Relaxed structures: Fm-3m NdS(100) on I4/mmm SrGa4(112)

9 cells of NdS(100) on 4 of SrGa4(112), with [01-1] along [11-1]; the film is strained by +2.4% and +1.4% in the plane and −0.3% along its normal. The learned potential PET-MAD placed the film on the substrate, for up to three pairs of terminations. DFT then relaxed up to 6 Å on each side of the interface, with the rest of the substrate held and the rest of the film rigid, and the same atoms of each slab alone.

The interface (80 Ga, 45 Nd, 45 S and 20 Sr atoms), relaxed in r2SCAN+rVV10:
190
Lattice="12.3319 0 0 0 12.4598 0 0 0 40.32" pbc="T T F"
Ga 1.331 3.114 6.969
Ga 7.496 3.114 6.969
Ga 1.331 9.344 6.969
Ga 7.496 9.344 6.969
Sr 0.036 0 7.346
Sr 6.202 0 7.346
Sr 0.036 6.23 7.346
Sr 6.202 6.23 7.346
Ga 3.107 1.347 7.371
Ga 9.273 1.347 7.371
Ga 3.106 4.88 7.367
Ga 9.272 4.88 7.367
Ga 3.107 7.577 7.371
Ga 9.273 7.577 7.371
Ga 3.106 11.11 7.367
Ga 9.272 11.11 7.367
Ga 5.002 3.116 7.74
Ga 11.167 3.116 7.74
Ga 5.002 9.346 7.74
Ga 11.167 9.346 7.74
Ga 2.545 6.225 9.595
Ga 8.711 6.225 9.595
Ga 2.545 12.455 9.595
Ga 8.711 12.455 9.595
Ga 4.502 1.644 10.023
Ga 10.668 1.644 10.023
Ga 4.503 4.585 10.024
Ga 10.669 4.585 10.024
Ga 4.502 7.874 10.023
Ga 10.668 7.874 10.023
Ga 4.503 10.815 10.024
Ga 10.669 10.815 10.024
Sr 1.429 3.112 10.194
Sr 7.595 3.112 10.194
Sr 1.429 9.342 10.194
Sr 7.595 9.342 10.194
Ga 0.278 -0.001 10.696
Ga 6.444 -0.001 10.696
Ga 0.278 6.229 10.696
Ga 6.444 6.229 10.696
Ga 4.097 3.115 12.175
Ga 10.263 3.115 12.175
Ga 4.097 9.345 12.175
Ga 10.263 9.345 12.175
Sr 3.019 0 12.806
Sr 9.185 0 12.806
Ga 6.102 1.558 12.806
Ga 12.268 1.558 12.806
Ga 6.102 4.672 12.806
Ga 12.268 4.672 12.806
Sr 3.019 6.23 12.806
Sr 9.185 6.23 12.806
Ga 6.102 7.787 12.806
Ga 12.268 7.787 12.806
Ga 6.102 10.902 12.806
Ga 12.268 10.902 12.806
Ga 1.94 3.115 13.437
Ga 8.106 3.115 13.437
Ga 1.94 9.345 13.437
Ga 8.106 9.345 13.437
Ga 11.852 0.006 14.931
Ga 11.852 6.225 14.931
Ga 5.741 6.253 14.921
Ga 5.741 12.438 14.921
Sr 4.629 3.116 15.434
Sr 10.772 3.116 15.397
Ga 1.486 7.845 15.543
Sr 4.587 9.346 15.486
Sr 10.755 9.346 15.526
Ga 1.486 10.846 15.543
Ga 1.513 1.621 15.587
Ga 7.697 1.608 15.587
Ga 1.513 4.611 15.587
Ga 7.697 4.624 15.587
Ga 7.651 7.919 15.661
Ga 7.651 10.772 15.662
Ga 3.485 6.258 16.036
Ga 3.485 12.434 16.036
Ga 9.609 6.303 16.103
Ga 9.609 12.388 16.103
Ga 1.062 3.116 17.846
Ga 7.209 3.116 17.805
Ga 1.012 9.346 17.764
Sr 5.993 0.062 18.137
Sr 5.993 6.17 18.137
Ga 7.292 9.346 18.098
Sr 12.293 0.093 18.203
Ga 3.004 1.382 18.206
Ga 3.004 4.85 18.206
Sr 12.293 6.139 18.203
Ga 2.946 7.635 18.194
Ga 2.946 11.057 18.194
Ga 9.13 1.402 18.274
Ga 9.13 4.831 18.275
Ga 10.946 3.116 18.525
Ga 9.174 7.532 18.504
Ga 9.173 11.16 18.505
Ga 4.847 3.116 18.668
Ga 4.797 9.347 18.84
Ga 11.056 9.346 18.883
Nd 2.916 3.116 20.968
Nd 7.013 3.116 21.115
S 0.788 0.955 21.344
S 0.788 5.276 21.344
Nd 2.933 7.251 21.29
Nd 2.933 11.44 21.291
S 5.079 0.92 21.364
S 5.079 5.311 21.364
Nd 11.138 3.115 21.487
Nd 7.175 7.331 21.495
Nd 11.042 7.413 21.495
S 0.957 9.345 21.517
S 5.02 9.345 21.478
S 9.041 9.345 21.543
Nd 11.042 11.278 21.495
Nd 7.175 11.359 21.494
S 9.095 1.065 21.555
S 9.095 5.166 21.555
S 2.942 3.116 24.123
S 7.028 3.116 24.185
S 2.935 7.258 24.234
S 2.935 11.433 24.233
Nd 0.876 1.046 24.265
Nd 4.993 1.034 24.253
Nd 9.101 1.059 24.336
S 11.162 3.116 24.313
Nd 0.876 5.185 24.265
Nd 4.993 5.197 24.253
Nd 9.101 5.173 24.336
S 7.036 7.266 24.303
S 11.165 7.266 24.316
Nd 0.9 9.346 24.306
Nd 4.963 9.346 24.322
Nd 9.098 9.346 24.328
S 7.036 11.425 24.303
S 11.165 11.426 24.316
S 0.883 1.04 27.139
S 4.993 1.04 27.139
S 9.104 1.04 27.139
Nd 2.938 3.117 27.139
Nd 7.049 3.117 27.139
Nd 11.159 3.117 27.139
S 0.883 5.193 27.139
S 4.993 5.193 27.139
S 9.104 5.193 27.139
Nd 2.938 7.27 27.139
Nd 7.049 7.27 27.139
Nd 11.159 7.27 27.139
S 0.883 9.346 27.139
S 4.993 9.346 27.139
S 9.104 9.346 27.139
Nd 2.938 11.423 27.139
Nd 7.049 11.423 27.139
Nd 11.159 11.423 27.139
Nd 0.884 1.045 30.084
Nd 4.995 1.045 30.084
Nd 9.105 1.045 30.084
S 2.937 3.122 30.062
S 7.048 3.122 30.062
S 11.158 3.122 30.062
Nd 0.884 5.199 30.084
Nd 4.995 5.199 30.084
Nd 9.105 5.199 30.084
S 2.937 7.275 30.062
S 7.048 7.275 30.062
S 11.158 7.275 30.062
Nd 0.884 9.352 30.084
Nd 4.995 9.352 30.084
Nd 9.105 9.352 30.084
S 2.937 11.428 30.062
S 7.048 11.428 30.062
S 11.158 11.428 30.062
Nd 2.937 3.122 32.875
Nd 7.048 3.122 32.875
Nd 11.158 3.122 32.875
Nd 2.937 7.276 32.875
Nd 7.048 7.276 32.875
Nd 11.158 7.276 32.875
Nd 2.937 11.429 32.875
Nd 7.048 11.429 32.875
Nd 11.158 11.429 32.875
S 0.883 1.046 33.125
S 4.994 1.046 33.125
S 9.104 1.046 33.125
S 0.883 5.199 33.125
S 4.994 5.199 33.125
S 9.104 5.199 33.125
S 0.883 9.352 33.125
S 4.994 9.352 33.125
S 9.104 9.352 33.125

The strained slab of Fm-3m NdS(100) alone (45 Nd and 45 S atoms), relaxed in r2SCAN+rVV10:
90
Lattice="12.3319 0 0 0 12.4598 0 0 0 25.6" pbc="T T F"
S 0.846 1.038 6.97
S 4.957 1.038 6.97
S 9.068 1.038 6.97
S 0.846 5.191 6.97
S 4.957 5.191 6.97
S 9.068 5.192 6.97
S 0.846 9.345 6.97
S 4.957 9.345 6.97
S 9.068 9.345 6.97
Nd 2.902 3.115 7.284
Nd 7.013 3.115 7.284
Nd 11.123 3.115 7.284
Nd 2.902 7.268 7.284
Nd 7.012 7.268 7.284
Nd 11.123 7.268 7.284
Nd 2.902 11.421 7.284
Nd 7.012 11.422 7.284
Nd 11.123 11.422 7.284
Nd 0.847 1.037 9.913
Nd 4.957 1.037 9.913
Nd 9.068 1.038 9.913
Nd 0.846 5.191 9.913
Nd 4.957 5.191 9.913
Nd 9.068 5.191 9.913
Nd 0.847 9.344 9.913
Nd 4.957 9.344 9.913
Nd 9.068 9.343 9.913
S 2.902 3.114 10.003
S 7.013 3.114 10.003
S 11.124 3.114 10.003
S 2.902 7.267 10.003
S 7.013 7.267 10.003
S 11.123 7.267 10.003
S 2.902 11.42 10.004
S 7.013 11.42 10.003
S 11.123 11.42 10.003
S 0.848 1.035 12.802
S 4.959 1.035 12.802
S 9.069 1.035 12.802
Nd 2.903 3.112 12.802
Nd 7.014 3.112 12.802
Nd 11.124 3.112 12.802
S 0.848 5.188 12.802
S 4.959 5.188 12.802
S 9.069 5.188 12.802
Nd 2.903 7.265 12.802
Nd 7.014 7.265 12.802
Nd 11.124 7.265 12.802
S 0.848 9.342 12.802
S 4.959 9.342 12.802
S 9.069 9.342 12.802
Nd 2.903 11.418 12.802
Nd 7.014 11.418 12.802
Nd 11.124 11.418 12.802
Nd 0.849 1.04 15.746
Nd 4.96 1.04 15.746
Nd 9.07 1.04 15.746
S 2.902 3.117 15.725
S 7.013 3.117 15.725
S 11.124 3.117 15.725
Nd 0.849 5.194 15.746
Nd 4.96 5.194 15.746
Nd 9.07 5.194 15.746
S 2.902 7.27 15.725
S 7.013 7.27 15.725
S 11.124 7.27 15.725
Nd 0.849 9.347 15.746
Nd 4.96 9.347 15.746
Nd 9.07 9.347 15.746
S 2.902 11.424 15.725
S 7.013 11.424 15.725
S 11.124 11.424 15.725
Nd 2.902 3.118 18.538
Nd 7.013 3.118 18.538
Nd 11.124 3.118 18.538
Nd 2.902 7.271 18.538
Nd 7.013 7.271 18.538
Nd 11.124 7.271 18.538
Nd 2.902 11.424 18.538
Nd 7.013 11.424 18.538
Nd 11.124 11.424 18.538
S 0.848 1.041 18.787
S 4.959 1.041 18.787
S 9.07 1.041 18.787
S 0.848 5.194 18.787
S 4.959 5.194 18.787
S 9.07 5.194 18.787
S 0.848 9.347 18.787
S 4.959 9.347 18.787
S 9.07 9.347 18.787
